Relaxed structures: InP/In0.25Al0.75As0.9375P0.0625 on InP(001)

Each layer is strained to the substrate's lattice, and an alloy is one quasirandom cell.

Bulk In0.25Al0.75As0.9375P0.0625, strained in its (001) plane (12 Al, 15 As, 4 In and 1 P atoms), relaxed in r2SCAN+rVV10:
32
Lattice="8.3226 0 0 0 8.3226 0 0 0 11.2293" pbc="T T T"
Al 4.182 4.175 0.729
In 8.306 4.183 0.73
Al 4.22 8.306 0.774
In 8.268 8.301 0.764
As 2.177 0 2.19
As 2.19 4.161 2.169
As 6.133 4.172 2.202
P 6.143 8.313 2.217
Al 6.193 2.049 3.505
Al 2.123 2.091 3.533
Al 2.127 6.231 3.529
Al 6.196 6.275 3.499
As 8.313 2.169 4.812
As 8.306 6.154 4.786
As 4.166 2.074 4.947
As 4.181 6.249 4.922
Al 4.18 4.177 6.284
Al 8.297 4.177 6.268
Al 4.177 8.308 6.295
In 8.301 8.309 6.289
As 2.087 4.26 7.607
As 6.228 4.162 7.693
As 2.186 8.225 7.697
As 6.129 0.001 7.781
In 2.137 2.096 9.11
Al 6.192 2.097 9.102
Al 2.131 6.229 9.107
Al 6.198 6.226 9.101
As 8.222 2.072 10.449
As 8.321 6.251 10.364
As 4.272 2.081 10.65
As 4.173 6.237 10.564

A superlattice of the two layers (18 Al, 22 As, 30 In and 26 P atoms), relaxed in r2SCAN:
96
Lattice="8.3226 0 0 0 8.3226 0 0 0 34.5102" pbc="T T T"
In 0.003 0.003 0.695
In 4.155 0.004 0.747
In 4.167 4.157 0.725
In 8.314 4.157 0.673
P 2.065 0.003 2.196
P 6.255 0.002 2.189
P 2.065 4.159 2.17
P 6.254 4.16 2.183
In 2.073 2.087 3.663
In 6.249 2.082 3.663
In 2.073 6.236 3.658
In 6.249 6.241 3.661
P 0 2.082 5.142
P 4.161 2.082 5.13
P 0 6.241 5.14
P 4.16 6.24 5.128
In 0.001 0 6.612
In 4.162 0 6.607
In 0 4.162 6.614
In 4.162 4.162 6.609
P 2.08 0 8.084
P 6.243 0 8.086
P 2.08 4.162 8.084
P 6.243 4.162 8.085
In 2.076 2.082 9.558
In 6.248 2.082 9.561
In 2.077 6.241 9.558
In 6.248 6.241 9.561
P 0.003 2.084 11.049
P 4.161 2.084 11.02
P 0.003 6.239 11.048
P 4.161 6.239 11.02
In 0.002 0 12.523
In 4.163 0 12.482
In 0.006 4.162 12.536
In 4.158 4.162 12.494
P 2.104 -0.001 13.975
P 6.222 0 13.973
P 2.105 4.162 14.003
P 6.222 4.162 13.983
In 2.128 2.066 15.464
In 6.2 2.077 15.45
In 6.201 6.247 15.45
In 2.128 6.257 15.466
P 8.32 2.068 16.85
P 8.318 6.254 16.855
P 4.171 2.064 17.025
P 4.173 6.259 17.031
Al 4.203 0.002 18.328
In 8.286 0.002 18.325
Al 4.165 4.158 18.251
In 8.322 4.159 18.285
As 2.2 4.158 19.726
As 6.124 4.152 19.719
As 2.181 0.004 19.762
P 6.139 0.009 19.751
Al 6.191 6.272 21.015
Al 2.127 2.095 21.093
Al 6.188 2.051 21.053
Al 2.129 6.229 21.081
As 8.296 6.152 22.321
As 8.309 2.17 22.359
As 4.169 2.075 22.503
As 4.189 6.248 22.463
Al 4.183 4.179 23.83
Al 8.292 4.179 23.809
Al 4.179 8.305 23.841
In 8.297 8.306 23.833
As 2.086 4.261 25.146
As 6.228 4.163 25.237
As 2.186 8.223 25.241
As 6.127 0 25.331
Al 6.191 2.101 26.648
Al 2.131 6.225 26.649
Al 6.197 6.223 26.645
In 2.138 2.099 26.655
As 8.321 6.246 27.901
As 8.22 2.076 27.993
As 4.172 6.227 28.109
As 4.273 2.091 28.201
Al 4.185 4.179 29.53
In 8.302 4.186 29.507
Al 4.222 8.302 29.535
In 8.267 8.296 29.526
As 2.179 8.318 30.94
As 2.175 4.164 30.959
As 6.146 4.18 31.006
P 6.139 8.303 30.979
Al 6.206 2.029 32.272
Al 2.109 2.073 32.296
Al 2.11 6.248 32.305
Al 6.206 6.294 32.306
As 8.314 2.065 33.582
As 8.32 6.257 33.597
As 4.163 2.07 33.659
As 4.158 6.252 33.675
